Relaxed structures from a DFT study of these cases:
- the reaction Zn(OiPr)* + iPrOH(g) → Zn(OiPr)2* + H* (on O) at a top Zn atom (originally bonded to 3 O) on bare wurtzite ZnO(10-10)
- the reaction Zn(OiPr)2* + 2 H* (on O) → Zn vacancy holding 2 H + Zn(OiPr)2(g) at a top Zn atom (originally bonded to 3 O) on bare wurtzite ZnO(10-10)
- the reaction Zn* + 2 iPrOH(g) → Zn vacancy holding 2 H + Zn(OiPr)2(g) at a top Zn atom (originally bonded to 3 O) on bare wurtzite ZnO(10-10)
- the etch reaction ZnO(s) + 2 iPrOH(g) → Zn(OiPr)2(g) + H2O(g) of bulk ZnO (P63mc)
- a top Zn atom (originally bonded to 3 O) carrying 1 OiPr (the surface has 1 H on its O atoms) on bare wurtzite ZnO(10-10)
- a top Zn atom (originally bonded to 3 O) carrying 2 OiPr (the surface has 2 H on its O atoms) on bare wurtzite ZnO(10-10)

They can include metastable forms and reference structures, such as a clean host or a free molecule. Learned potentials proposed many of the starting structures, and made any amorphous part.

A slab (C6H16O66Zn64), relaxed in r2SCAN+rVV10 with the first 64 atoms held:
152
Lattice="12.232 0 0 -5.4269 10.9622 0 0 0 30" pbc="T T F"
O 2.527 0.332 6
O 8.643 0.332 6
O 4.228 3.072 6
O 10.344 3.072 6
O -0.187 5.813 6
O 5.929 5.813 6
O 1.514 8.554 6
O 7.63 8.554 6
Zn 0.992 1.289 6.344
Zn 7.108 1.289 6.344
Zn 2.693 4.03 6.344
Zn 8.809 4.03 6.344
Zn -1.722 6.77 6.344
Zn 4.394 6.77 6.344
Zn -0.02 9.511 6.344
Zn 6.096 9.511 6.344
Zn 3.892 1.382 6.815
Zn 10.008 1.382 6.815
Zn -0.522 4.123 6.815
Zn 5.593 4.123 6.815
Zn 1.179 6.863 6.815
Zn 7.295 6.863 6.815
Zn -3.236 9.604 6.815
Zn 2.88 9.604 6.815
O 5.562 0.35 6.964
O 11.678 0.35 6.964
O 1.147 3.091 6.964
O 7.263 3.091 6.964
O 2.848 5.832 6.964
O 8.964 5.832 6.964
O -1.566 8.572 6.964
O 4.55 8.572 6.964
O 3.349 1.715 8.765
O 9.465 1.715 8.765
O -1.066 4.455 8.765
O 5.05 4.455 8.765
O 0.635 7.196 8.765
O 6.751 7.196 8.765
O -3.779 9.936 8.765
O 2.336 9.936 8.765
Zn 6.102 0.01 8.878
Zn 12.218 0.01 8.878
Zn 1.687 2.75 8.878
Zn 7.803 2.75 8.878
Zn 3.389 5.491 8.878
Zn 9.505 5.491 8.878
Zn -1.026 8.231 8.878
Zn 5.09 8.231 8.878
Zn 3.021 0.02 9.675
Zn 9.136 0.02 9.675
Zn 4.722 2.76 9.675
Zn 10.838 2.76 9.675
Zn 0.307 5.501 9.675
Zn 6.423 5.501 9.675
Zn 2.008 8.242 9.675
Zn 8.124 8.242 9.675
O 0.285 1.722 9.758
O 6.401 1.722 9.758
O 1.986 4.463 9.758
O 8.102 4.463 9.758
O -2.428 7.203 9.758
O 3.688 7.203 9.758
O -0.727 9.944 9.758
O 5.389 9.944 9.758
O 2.5 0.362 11.536
O 7.576 8.545 11.534
O 8.587 0.347 11.553
Zn 0.825 1.386 11.642
Zn 6.906 1.399 11.646
O 4.205 3.056 11.597
O 10.299 3.116 11.554
Zn 2.537 4.104 11.634
Zn 8.614 4.152 11.639
O -0.21 5.816 11.56
O 5.93 5.846 11.592
Zn -1.889 6.844 11.607
Zn 4.245 6.865 11.626
O 1.487 8.571 11.563
Zn -0.189 9.628 11.636
Zn 5.933 9.618 11.635
Zn 9.974 1.4 12.422
Zn -0.513 4.104 12.438
Zn 1.18 6.859 12.427
Zn -3.217 9.576 12.379
Zn 2.883 9.607 12.445
O 11.634 0.374 12.514
Zn 3.853 1.339 12.545
O 7.266 3.089 12.547
Zn 5.604 4.13 12.474
O 2.848 5.829 12.538
O 8.954 5.859 12.55
O -1.55 8.523 12.519
O 5.552 0.345 12.559
O 1.153 3.086 12.573
Zn 7.282 6.913 12.57
O 4.55 8.56 12.562
O -3.788 9.915 14.158
O 9.428 1.737 14.336
O -1.111 4.507 14.343
Zn 0.026 0.009 14.42
O 5.075 4.439 14.375
Zn 3.4 5.445 14.428
Zn 9.399 5.496 14.419
O 0.629 7.193 14.357
Zn -1.031 8.298 14.405
O 2.333 9.932 14.365
Zn 6.048 0.016 14.516
O 3.315 1.609 14.471
Zn 1.703 2.72 14.525
Zn 7.751 2.788 14.5
O 6.877 7.249 14.501
Zn 5.164 8.245 14.455
Zn -1.254 2.679 14.924
Zn 0.486 5.369 14.942
Zn 2.191 8.13 14.948
Zn 3.892 10.893 14.942
Zn 4.852 2.622 14.967
O 0.268 1.714 15.287
O 6.421 1.705 15.329
O 2.031 4.446 15.325
O 8.098 4.471 15.325
Zn 6.504 5.47 15.305
O 3.752 7.169 15.311
O -0.752 9.935 15.272
O 5.435 9.942 15.291
Zn -4.097 8.438 15.426
Zn -2.452 10.786 15.362
O -2.382 7.186 15.475
H 4.632 6.624 16.411
H -1.32 5.824 16.611
C -1.91 6.743 16.79
O -3.537 9.778 16.763
O 5.43 6.178 16.898
H -0.135 8.001 16.862
H -5.239 10.914 17.102
H 8.546 5.585 17.198
H 2.155 1.352 17.495
H 5.068 5.537 17.517
C -1.019 7.769 17.459
H -1.565 8.699 17.616
C -3.096 6.377 17.66
C -4.398 10.485 17.661
H 8.517 7.262 17.827
H 6.715 8.728 18.219
C 1.822 0.66 18.278
H -0.688 7.374 18.422
H -2.75 6.028 18.635
C 7.279 9.531 18.702
H 2.697 0.273 18.807
H 1.211 1.235 18.977
H -4.146 9.09 19.294
H 6.599 10.053 19.379
